Relaxed structures from a DFT study of an O vacancy near the interface of monoclinic HfO2(001) on amorphous SiO2

They can include metastable forms and reference structures, such as a clean host or a free molecule. Learned potentials proposed many of the starting structures, and made any amorphous part.

A periodic cell (Hf50O177Si39, charge +1, net moment 1 μB), relaxed in r2SCAN:
266
Lattice="11.4649 0 0 0.1224 11.5557 0 0 0 26.6217" pbc="T T T"
O 8.237 8.751 0.019
O 10.546 1.822 0.055
O 3.526 11.261 0.076
O 2.943 8.454 0.185
O 6.167 4.17 0.352
O 5.699 7.125 0.396
O 9.597 4.93 0.483
O 7.48 0.251 0.648
O 2.839 2.264 0.56
Hf 5.714 11.367 0.728
O 0.61 9.37 0.762
Hf 10.194 9.165 1.139
Hf 0.812 2.215 1.226
Hf 3.998 6.928 1.264
Hf 9.142 0.804 1.418
Hf 4.725 3.172 1.425
Hf 7.735 4.432 1.36
Hf 0.105 5.599 1.448
Hf 2.318 10.048 1.508
Hf 6.999 7.995 1.564
O 1.244 0.337 1.83
O 3.751 5.004 1.776
O 10.426 7.247 1.811
O 8.283 2.62 1.864
O 5.97 9.68 1.894
O 5.483 1.442 2.381
O 0.911 3.789 2.494
O 7.734 6.184 2.47
O 10.159 10.701 2.467
O 3.262 8.396 2.587
O 10.819 1.749 2.73
O 1.622 6.297 2.724
O 8.628 8.675 2.782
O 3.938 10.947 2.763
O 6.287 3.98 2.882
O 5.559 7.366 3.071
O 3.522 2.873 3.209
O 10.317 5.106 3.182
O 8.135 0.508 3.303
O 1.307 9.787 3.364
Hf 0.246 0.031 3.705
Hf 7.152 2.244 3.735
Hf 2.57 4.642 3.671
Hf 9.481 6.926 3.702
Hf 4.84 9.351 3.722
Hf 3.977 1.051 4.026
Hf 10.855 3.368 4.137
Hf 1.755 7.936 4.131
Hf 6.266 5.672 4.164
Hf 8.662 10.278 4.162
O 1.963 0.809 4.422
O 8.857 3.026 4.509
O 4.289 5.33 4.509
O 11.204 7.613 4.473
O 6.655 9.884 4.501
O 5.863 1.282 5.047
O 1.303 3.648 5.075
O 8.187 5.923 5.086
O 3.655 8.248 5.136
O 10.551 10.555 5.076
O 11.163 1.472 5.341
O 4.375 10.721 5.338
O 6.596 3.78 5.407
O 2.041 6.091 5.373
O 8.954 8.366 5.401
O 3.603 2.062 5.902
O 10.488 4.398 5.933
O 5.927 6.703 5.937
O 1.362 8.919 5.943
O 8.259 11.294 5.945
Hf 1.602 1.741 6.302
Hf 6.256 10.942 6.322
Hf 8.476 4.047 6.357
Hf 3.905 6.359 6.369
Hf 10.843 8.62 6.353
Hf 9.905 0.414 6.731
Hf 5.313 2.752 6.74
Hf 3.103 9.646 6.742
Hf 0.762 5.059 6.785
Hf 7.691 7.347 6.792
O 2.129 11.439 7.028
O 8.97 2.232 7.134
O 6.731 9.129 7.136
O 4.406 4.566 7.162
O 11.294 6.843 7.203
O 6.199 1.038 7.667
O 1.655 3.354 7.702
O 10.878 10.261 7.653
O 8.563 5.652 7.752
O 3.999 7.951 7.758
O 4.773 10.512 7.932
O 0.098 1.284 7.954
O 7.021 3.614 8.01
O 2.431 5.918 8.018
O 9.345 8.183 8.042
O 8.825 0.074 8.527
O 4.269 2.436 8.546
O 2.012 9.303 8.509
O 11.146 4.699 8.606
O 6.632 7.008 8.652
Hf 7.91 1.866 8.923
Hf 1.087 11.109 8.89
Hf 3.32 4.22 8.983
Hf 5.662 8.801 8.956
Hf 10.223 6.509 9.073
Hf 4.698 0.597 9.3
Hf 0.157 2.891 9.383
Hf 7.093 5.198 9.446
Hf 9.375 9.819 9.376
Hf 2.491 7.556 9.459
O 2.701 0.258 9.666
O 7.388 9.511 9.748
O 9.636 2.432 9.874
O 5.091 4.877 9.877
O 0.522 7.103 9.906
O 11.259 10.125 10.21
O 6.589 0.836 10.261
O 2.023 3.178 10.302
O 8.964 5.371 10.387
O 4.429 7.73 10.391
O 7.332 3.288 10.548
O 5.13 10.233 10.516
O 0.457 0.991 10.553
O 2.825 5.608 10.63
O 9.685 7.917 10.73
O 4.315 1.614 11.081
O 2.11 8.838 11.104
O 8.966 10.954 11.144
O 11.251 3.87 11.257
Hf 2.309 1.212 11.543
O 6.715 6.119 11.515
Hf 9.212 3.621 11.604
Hf 4.708 5.915 11.641
Hf 7.056 10.459 11.619
Hf 0.11 8.252 11.713
Hf 6.128 2.193 11.812
Hf 10.751 11.536 11.845
Hf 3.852 9.467 11.908
Hf 1.553 4.591 12.039
Hf 8.405 7.031 12.396
O 7.528 8.764 12.395
O 3.018 11.141 12.354
O 5.007 3.852 12.501
O 1.46 6.878 12.571
O 11.002 9.831 12.716
O 9.637 1.659 12.803
O 7.21 0.668 12.89
O 2.538 2.891 12.856
O 4.007 7.71 13.004
O 7.607 3.074 13.062
O 9.353 4.941 13.092
O 5.454 10.51 13.091
O 0.697 0.661 13.155
O 10.479 7.077 13.175
O 3.282 5.392 13.272
O 4.769 1.593 13.627
Si 3.994 3.103 13.562
Si 2.712 6.886 13.594
Si 8.249 1.706 13.662
O 0.473 4.78 13.658
Si 10.589 5.59 13.942
Si 5.031 0.041 14.258
O 1.604 9.827 14.269
O 8.055 6.919 14.367
Si 0.841 11.296 14.478
O 3.89 3.542 15.069
O 2.298 7.402 15.073
O 3.933 11.008 15.097
O 10.795 11.036 15.063
O 8.204 1.678 15.284
O 6.143 0.242 15.401
O 10.413 5.412 15.542
Si 1.599 8.795 15.537
O 8.95 9.121 15.517
O 1.538 0.419 15.722
Si 8.209 7.68 15.764
O 11.509 8.63 15.924
Si 10.342 9.771 15.989
Si 6.891 1.386 16.247
Si 2.905 11.112 16.324
O 5.993 2.737 16.439
O 6.752 7.906 16.404
Si 4.603 3.587 16.506
O 2.419 9.594 16.7
O 4.792 5.156 16.826
O 9.007 6.912 16.981
Si 10.24 5.874 17.078
O 3.521 2.963 17.521
O 10.218 10.295 17.497
O 3.432 0.309 17.587
O 0.123 6.605 17.604
O 4.558 7.727 17.649
O 7.209 0.791 17.716
Si 6.062 8.35 17.777
Si 4.187 6.17 17.942
O 6.269 9.94 17.89
O 2.604 6.007 18.096
O 10.009 4.68 18.197
Si 3.079 1.682 18.383
O 1.503 1.676 18.705
Si 7.024 11.098 18.732
Si 1.194 6.364 18.78
Si 10.053 10.555 19.066
O 6.651 7.726 19.172
O 4.926 5.728 19.314
O 8.457 10.668 19.374
O 10.742 0.336 19.45
O 3.972 1.744 19.714
Si 10.714 4.354 19.652
O 0.665 5.141 19.697
O 1.339 7.684 19.686
Si 0.376 1.441 19.848
O 10.736 9.348 19.915
O 5.974 11.431 19.916
O 11.001 2.805 19.965
Si 6.139 6.48 20.059
O 7.371 5.479 20.307
Si 0.711 8.902 20.514
O 1.804 10.11 20.48
Si 4.808 0.805 20.716
O 9.797 4.842 20.898
O 1.165 0.99 21.219
Si 8.336 5.022 21.516
O 5.529 6.888 21.522
O 5.774 1.751 21.594
Si 2.186 11.231 21.599
O 3.79 11.544 21.57
O 5.188 4.261 22.029
O 7.725 3.624 22.133
O 0.51 8.488 22.079
Si 6.22 3.058 22.395
Si 5.111 5.774 22.612
O 8.369 6.192 22.666
O 1.729 10.594 23.052
O 3.659 5.98 23.249
Si 0.885 9.242 23.455
O 6.113 5.843 23.879
O 6.059 2.609 23.955
Si 7.495 6.655 23.962
O 1.756 4.738 24.241
O 7.19 8.21 24.194
O 10.352 0.546 24.281
O 11.492 2.823 24.346
O 10.995 9.569 24.294
O 1.73 8.249 24.424
O 8.451 10.375 24.475
O 3.556 1.528 24.627
Si 3.239 5.213 24.602
O 10.678 5.244 24.683
Si 9.97 10.679 24.862
Si 4.837 2.51 24.975
Si 0.452 4.244 24.987
O 4.159 3.997 25.12
Si 11.227 1.505 25.2
O 8.273 6.176 25.306
Si 7.437 9.392 25.285
Si 9.308 4.955 25.487
O 1.216 0.958 25.753
O 3.155 6.323 25.8
O 6.111 10.14 25.787
Si 1.977 7.562 25.851
Si 2.844 1.064 26.018
O 5.253 1.835 26.406
O 0.771 6.769 26.534
O 10.023 10.804 26.481
O 0.67 4.041 26.596

A periodic cell (Hf50O177Si39), relaxed in r2SCAN:
266
Lattice="11.4649 0 0 0.1224 11.5557 0 0 0 26.6217" pbc="T T T"
O 0.515 4.092 -0.002
O 10.57 1.821 0.079
O 8.262 8.728 0.11
O 3.515 11.264 0.105
O 2.841 8.519 0.176
O 5.947 4.285 0.417
O 9.525 5.649 0.432
O 0.573 9.334 0.404
O 2.778 2.263 0.497
O 7.482 0.26 0.612
O 5.593 7.123 0.575
Hf 5.728 11.363 0.708
Hf 3.756 6.804 1.049
Hf 7.742 4.412 1.087
Hf 10.082 9.194 1.147
Hf 0.809 2.253 1.226
Hf 9.127 0.86 1.391
Hf 4.697 3.164 1.447
Hf 11.489 5.661 1.428
Hf 2.413 10.084 1.566
Hf 6.928 7.962 1.679
O 1.222 0.318 1.802
O 8.288 2.669 1.854
O 3.664 4.937 1.852
O 5.964 9.727 1.943
O 10.627 7.452 1.978
O 5.453 1.387 2.395
O 7.734 6.127 2.44
O 10.147 10.735 2.422
O 0.885 3.816 2.497
O 3.323 8.358 2.586
O 10.831 1.752 2.742
O 1.628 6.318 2.702
O 8.628 8.701 2.789
O 3.862 10.921 2.791
O 6.245 3.942 2.88
O 10.293 5.133 3.147
O 3.464 2.826 3.236
O 1.199 9.709 3.22
O 8.142 0.541 3.279
O 5.837 7.515 3.391
Hf 0.236 0.03 3.679
Hf 7.152 2.289 3.717
Hf 2.581 4.653 3.655
Hf 9.485 6.956 3.707
Hf 4.864 9.332 3.754
Hf 3.983 1.045 4.037
Hf 10.856 3.395 4.121
Hf 6.319 5.637 4.139
Hf 1.759 7.917 4.103
Hf 8.648 10.322 4.154
O 1.954 0.743 4.437
O 8.869 3.033 4.516
O 4.308 5.368 4.486
O 6.665 9.977 4.516
O 11.218 7.541 4.555
O 5.865 1.306 5.057
O 1.295 3.637 5.081
O 8.214 5.927 5.099
O 10.549 10.563 5.051
O 3.646 8.241 5.151
O 11.161 1.478 5.336
O 6.618 3.777 5.416
O 2.047 6.086 5.364
O 8.957 8.381 5.399
O 4.381 10.718 5.354
O 3.599 2.05 5.907
O 10.496 4.428 5.921
O 1.36 8.988 5.884
O 5.954 6.614 6.013
O 8.273 11.322 5.952
Hf 1.596 1.743 6.29
Hf 10.854 8.618 6.344
Hf 6.265 10.961 6.328
Hf 8.491 4.057 6.355
Hf 3.934 6.354 6.351
Hf 9.918 0.426 6.72
Hf 5.32 2.749 6.729
Hf 3.1 9.648 6.734
Hf 0.775 5.066 6.773
Hf 7.694 7.343 6.783
O 2.146 11.451 7.05
O 8.993 2.25 7.147
O 4.384 4.541 7.146
O 6.724 9.126 7.12
O 11.33 6.861 7.231
O 10.885 10.278 7.643
O 6.214 1.051 7.677
O 1.658 3.359 7.704
O 8.577 5.658 7.763
O 4.006 7.959 7.758
O 4.78 10.523 7.939
O 0.108 1.292 7.955
O 7.027 3.623 8.011
O 2.444 5.922 8.014
O 9.358 8.191 8.039
O 8.835 0.086 8.527
O 1.995 9.293 8.49
O 4.275 2.432 8.55
O 11.148 4.701 8.603
O 6.66 7.027 8.678
Hf 7.919 1.875 8.918
Hf 5.669 8.805 8.946
Hf 1.098 11.114 8.883
Hf 3.325 4.217 8.968
Hf 10.235 6.518 9.068
Hf 4.706 0.599 9.3
Hf 0.164 2.898 9.377
Hf 7.107 5.205 9.438
Hf 2.498 7.555 9.443
Hf 9.383 9.83 9.358
O 2.712 0.245 9.685
O 7.395 9.533 9.731
O 9.646 2.435 9.882
O 5.099 4.889 9.861
O 0.532 7.104 9.912
O 11.264 10.128 10.205
O 6.596 0.841 10.263
O 2.032 3.175 10.307
O 8.972 5.38 10.399
O 4.432 7.73 10.389
O 5.139 10.231 10.514
O 0.468 0.996 10.552
O 7.341 3.293 10.551
O 2.83 5.606 10.617
O 9.692 7.925 10.724
O 4.325 1.609 11.092
O 2.117 8.856 11.09
O 8.973 10.962 11.138
O 11.26 3.876 11.256
Hf 2.318 1.214 11.548
O 6.72 6.121 11.518
Hf 9.221 3.629 11.601
Hf 4.715 5.924 11.62
Hf 7.065 10.464 11.606
Hf 0.116 8.267 11.698
Hf 6.139 2.196 11.809
Hf 10.754 11.544 11.834
Hf 3.853 9.476 11.901
Hf 1.568 4.592 12.025
Hf 8.413 7.035 12.382
O 7.535 8.766 12.379
O 3.027 11.149 12.372
O 5.016 3.853 12.481
O 1.466 6.889 12.549
O 11.005 9.844 12.711
O 9.647 1.662 12.804
O 7.218 0.671 12.888
O 2.552 2.898 12.871
O 4.007 7.731 13.008
O 7.616 3.077 13.067
O 9.365 4.947 13.093
O 5.467 10.517 13.078
O 0.702 0.665 13.151
O 3.292 5.406 13.248
O 10.487 7.088 13.162
O 4.772 1.598 13.647
Si 4.016 3.117 13.561
O 0.492 4.793 13.647
Si 2.714 6.894 13.577
Si 8.258 1.706 13.66
Si 10.607 5.604 13.926
Si 5.037 0.035 14.252
O 1.597 9.814 14.257
O 8.051 6.928 14.358
Si 0.843 11.288 14.465
O 3.976 3.624 15.051
O 2.277 7.385 15.058
O 3.946 10.969 15.082
O 10.798 11.042 15.059
O 8.214 1.66 15.283
O 6.146 0.226 15.399
O 10.437 5.437 15.524
Si 1.579 8.777 15.521
O 8.926 9.142 15.491
O 1.557 0.399 15.706
Si 8.206 7.69 15.755
O 11.485 8.628 15.901
Si 10.324 9.775 15.969
Si 6.905 1.36 16.248
Si 2.914 11.075 16.305
O 6.761 7.874 16.434
O 6.014 2.711 16.454
Si 4.637 3.578 16.514
O 2.407 9.566 16.685
O 4.85 5.117 16.936
O 9.04 6.949 16.963
Si 10.265 5.905 17.056
O 3.507 2.913 17.446
O 10.189 10.287 17.479
O 3.451 0.261 17.567
O 0.147 6.628 17.592
O 7.229 0.753 17.71
O 4.571 7.699 17.679
Si 6.079 8.308 17.818
O 6.289 9.899 17.915
Si 4.197 6.15 18.01
O 2.608 5.979 18.087
O 10.02 4.7 18.151
Si 3.078 1.647 18.333
O 1.497 1.634 18.621
Si 7.029 11.075 18.742
Si 1.209 6.367 18.774
Si 10.051 10.538 19.053
O 6.647 7.684 19.22
O 10.739 0.321 19.423
O 4.864 5.761 19.428
O 8.462 10.649 19.392
Si 10.712 4.354 19.605
O 3.96 1.738 19.666
O 0.657 5.151 19.682
O 1.376 7.689 19.674
Si 0.376 1.437 19.776
O 11.005 2.799 19.858
O 10.756 9.33 19.88
O 5.966 11.43 19.904
Si 6.134 6.454 20.146
O 7.345 5.405 20.294
O 1.808 10.137 20.442
Si 0.736 8.91 20.49
Si 4.803 0.823 20.69
O 9.787 4.794 20.847
O 1.175 1.034 21.148
O 3.658 0.014 21.546
O 5.766 1.786 21.534
Si 8.337 4.966 21.497
O 5.617 6.866 21.635
Si 2.175 11.274 21.556
O 7.755 3.566 22.133
O 5.243 4.273 22.127
O 0.536 8.512 22.055
Si 6.243 3.031 22.424
O 8.4 6.156 22.606
Si 5.205 5.771 22.764
O 1.656 10.682 22.998
O 3.739 6.014 23.352
Si 0.777 9.356 23.409
O 6.073 2.472 23.942
O 6.254 5.783 23.999
Si 7.722 6.482 24.071
O 10.811 9.698 24.095
O 10.219 0.653 24.298
O 1.693 4.816 24.282
O 7.396 8.049 24.349
O 0.041 2.853 24.365
O 1.508 8.475 24.544
O 8.326 10.409 24.529
O 3.582 1.393 24.617
Si 3.212 5.197 24.649
O 10.558 5.235 24.64
Si 9.853 10.763 24.831
Si 4.829 2.433 24.947
O 4.098 3.871 24.948
Si 0.365 4.313 24.991
Si 11.2 1.535 25.193
Si 7.443 9.317 25.351
Si 9.162 5.282 25.472
O 1.181 0.895 25.68
O 8.36 3.924 25.809
O 6.088 10.009 25.849
O 3.259 6.1 25.945
Si 2.797 1.028 25.988
Si 1.386 8.199 26.129
O 5.248 1.827 26.416
O 0.749 6.792 26.529
O 9.996 10.816 26.451

A periodic cell (Hf50O177Si39, charge -2), relaxed in r2SCAN:
266
Lattice="11.4649 0 0 0.1224 11.5557 0 0 0 26.6217" pbc="T T T"
O 7.925 9.028 0.045
O 10.416 1.868 0.117
O 0.546 4.119 0.073
O 3.403 11.398 0.062
O 3.235 8.786 0.168
O 6.076 4.143 0.279
O 1.263 6.782 0.283
O 2.739 2.361 0.494
O 7.39 0.277 0.6
O 0.673 9.359 0.609
O 9.613 5.141 0.662
Hf 3.557 6.942 0.74
O 5.537 6.978 0.653
Hf 5.61 11.377 0.675
Hf 9.97 8.898 0.873
Hf 0.732 2.228 1.216
Hf 7.699 4.457 1.229
Hf 9.079 0.74 1.387
Hf 4.649 3.232 1.375
Hf 2.437 10.025 1.451
Hf 0.149 5.565 1.624
Hf 6.895 7.936 1.58
O 1.187 0.343 1.755
O 8.242 2.651 1.817
O 3.576 4.96 1.764
O 5.898 9.681 1.841
O 10.692 7.344 2.038
O 5.446 1.461 2.346
O 10.094 10.661 2.391
O 7.751 6.105 2.494
O 0.902 3.739 2.563
O 3.264 8.299 2.627
O 10.771 1.737 2.736
O 8.606 8.612 2.73
O 3.922 10.954 2.72
O 6.253 4.017 2.824
O 1.586 6.237 2.931
O 3.519 2.841 3.228
O 8.098 0.523 3.274
O 10.354 5.11 3.304
O 1.275 9.736 3.296
O 5.899 7.548 3.425
Hf 0.344 11.515 3.591
Hf 7.123 2.277 3.651
Hf 2.642 4.633 3.666
Hf 9.498 6.949 3.701
Hf 4.845 9.305 3.679
Hf 3.972 1.026 3.982
Hf 10.862 3.326 4.149
Hf 6.319 5.691 4.144
Hf 1.776 7.932 4.121
Hf 8.676 10.265 4.056
O 1.936 0.773 4.397
O 8.842 3.022 4.503
O 4.329 5.378 4.503
O 6.658 9.99 4.452
O 11.215 7.564 4.587
O 5.855 1.284 5.022
O 10.545 10.525 5.04
O 1.307 3.623 5.115
O 8.22 5.908 5.135
O 3.668 8.226 5.179
O 11.148 1.445 5.337
O 4.367 10.699 5.321
O 6.59 3.757 5.388
O 8.939 8.37 5.389
O 2.073 6.067 5.462
O 3.597 2.03 5.9
O 1.37 8.955 5.947
O 8.28 11.286 5.914
O 10.497 4.345 5.992
O 5.965 6.604 6.046
Hf 1.596 1.723 6.251
Hf 8.477 4.037 6.324
Hf 10.855 8.606 6.33
Hf 6.281 10.942 6.251
Hf 3.935 6.348 6.37
Hf 9.906 0.394 6.675
Hf 5.314 2.728 6.692
Hf 3.122 9.637 6.719
Hf 0.781 5.04 6.77
Hf 7.708 7.329 6.776
O 2.144 11.432 7.041
O 8.968 2.212 7.128
O 6.726 9.114 7.114
O 4.378 4.519 7.156
O 11.312 6.834 7.244
O 10.885 10.271 7.648
O 6.217 1.037 7.65
O 1.664 3.34 7.723
O 8.581 5.64 7.785
O 4.012 7.947 7.785
O 4.787 10.511 7.926
O 0.104 1.282 7.95
O 7.025 3.616 7.998
O 2.454 5.907 8.066
O 9.359 8.181 8.05
O 8.825 0.062 8.518
O 4.284 2.412 8.547
O 2.018 9.288 8.518
O 11.164 4.692 8.646
O 6.663 7.015 8.696
Hf 7.92 1.856 8.883
Hf 5.677 8.795 8.926
Hf 1.096 11.099 8.855
Hf 3.328 4.193 8.967
Hf 10.244 6.498 9.06
Hf 4.719 0.58 9.265
Hf 9.39 9.825 9.341
Hf 0.174 2.874 9.359
Hf 7.114 5.186 9.419
Hf 2.504 7.544 9.441
O 2.719 0.23 9.673
O 7.407 9.507 9.742
O 9.645 2.423 9.876
O 5.107 4.877 9.872
O 0.537 7.099 9.927
O 11.265 10.105 10.207
O 6.601 0.815 10.25
O 2.031 3.15 10.313
O 8.966 5.367 10.421
O 4.432 7.714 10.408
O 0.471 0.97 10.546
O 7.339 3.276 10.535
O 5.146 10.212 10.512
O 2.834 5.575 10.649
O 9.697 7.891 10.757
O 4.331 1.597 11.077
O 2.114 8.836 11.12
O 8.976 10.943 11.142
O 11.264 3.853 11.274
Hf 2.329 1.187 11.514
Hf 9.226 3.619 11.583
Hf 4.721 5.908 11.622
O 6.724 6.11 11.553
Hf 7.072 10.433 11.597
Hf 0.125 8.239 11.709
Hf 6.144 2.175 11.78
Hf 10.762 11.516 11.822
Hf 3.857 9.451 11.894
Hf 1.567 4.567 12.028
Hf 8.435 7.014 12.376
O 7.555 8.746 12.399
O 3.045 11.134 12.376
O 5.019 3.826 12.496
O 1.473 6.868 12.575
O 11.018 9.826 12.725
O 9.652 1.629 12.808
O 2.546 2.865 12.85
O 7.214 0.65 12.883
O 7.618 3.057 13.048
O 4.011 7.724 13.031
O 0.703 0.645 13.149
O 9.377 4.909 13.116
O 5.476 10.475 13.092
O 10.507 7.053 13.195
O 3.307 5.387 13.279
Si 4.006 3.066 13.537
O 4.781 1.562 13.623
Si 8.258 1.688 13.64
Si 2.725 6.875 13.593
O 0.507 4.768 13.678
Si 10.613 5.564 13.954
Si 5.041 0.013 14.239
O 1.606 9.803 14.277
O 8.119 6.924 14.384
Si 0.844 11.275 14.46
O 3.882 3.492 15.05
O 2.294 7.379 15.082
O 3.951 10.98 15.098
O 10.807 11.03 15.078
O 8.205 1.665 15.271
O 6.144 0.221 15.397
Si 1.603 8.774 15.542
O 10.436 5.369 15.566
O 8.952 9.147 15.583
O 1.549 0.399 15.707
Si 8.265 7.669 15.782
O 11.515 8.628 15.953
Si 10.361 9.783 16.022
Si 6.894 1.371 16.228
Si 2.913 11.094 16.311
O 5.996 2.723 16.43
O 6.805 7.821 16.444
Si 4.6 3.567 16.477
O 2.432 9.577 16.7
O 4.766 5.147 16.763
O 9.106 6.94 16.999
Si 10.31 5.868 17.096
O 3.527 2.955 17.509
O 10.278 10.331 17.527
O 3.428 0.299 17.576
O 0.236 6.552 17.574
O 7.221 0.779 17.699
O 4.607 7.698 17.681
Si 6.12 8.307 17.805
Si 4.254 6.13 17.949
O 6.347 9.898 17.868
O 2.683 5.974 18.211
O 10.045 4.733 18.273
Si 3.092 1.675 18.376
O 1.518 1.692 18.709
Si 7.052 11.082 18.718
Si 1.252 6.386 18.815
Si 10.092 10.595 19.097
O 5.094 5.625 19.231
O 6.695 7.711 19.212
O 8.489 10.692 19.377
O 10.749 0.398 19.481
O 1.374 7.761 19.634
O 4.005 1.734 19.689
Si 10.735 4.418 19.745
O 0.676 5.227 19.782
Si 0.407 1.485 19.878
O 5.964 11.385 19.871
O 11.058 2.864 20.003
O 10.781 9.401 19.952
Si 6.194 6.441 20.087
O 7.453 5.502 20.396
Si 0.771 8.947 20.531
O 1.845 10.172 20.469
Si 4.852 0.802 20.696
O 9.832 4.873 21.008
O 1.213 1.036 21.231
O 5.879 1.737 21.498
O 5.448 6.843 21.471
O 3.711 0.019 21.57
Si 2.227 11.268 21.623
Si 8.361 5.024 21.651
O 5.276 4.227 21.958
O 0.619 8.499 22.078
O 7.78 3.581 22.178
Si 6.263 3.019 22.39
Si 5.015 5.717 22.564
O 8.303 6.155 22.817
O 3.479 5.778 22.987
O 1.758 10.63 23.049
Si 0.774 9.361 23.455
O 6.02 2.497 23.903
O 5.948 5.881 23.868
O 10.772 9.887 23.875
Si 7.373 6.585 24.115
O 10.112 0.778 24.31
O 1.541 4.804 24.325
O 7.154 8.178 24.284
O 8.277 10.479 24.411
O 3.471 1.438 24.542
O 11.021 3.176 24.486
Si 3.099 5.183 24.465
O 1.309 8.46 24.678
O 4.013 3.879 24.805
Si 9.804 10.826 24.769
Si 4.739 2.445 24.879
Si 0.194 4.533 25.146
O 10.644 5.782 25.059
Si 11.004 1.747 25.209
Si 7.252 9.513 25.244
O 8.053 5.957 25.446
O 1.066 1.227 25.632
O 3.454 6.24 25.56
O 5.902 10.292 25.615
Si 2.711 1.159 25.958
Si 0.602 8.098 26.14
Si 9.513 6.417 26.17
O 5.136 1.849 26.344
O 9.986 10.758 26.375
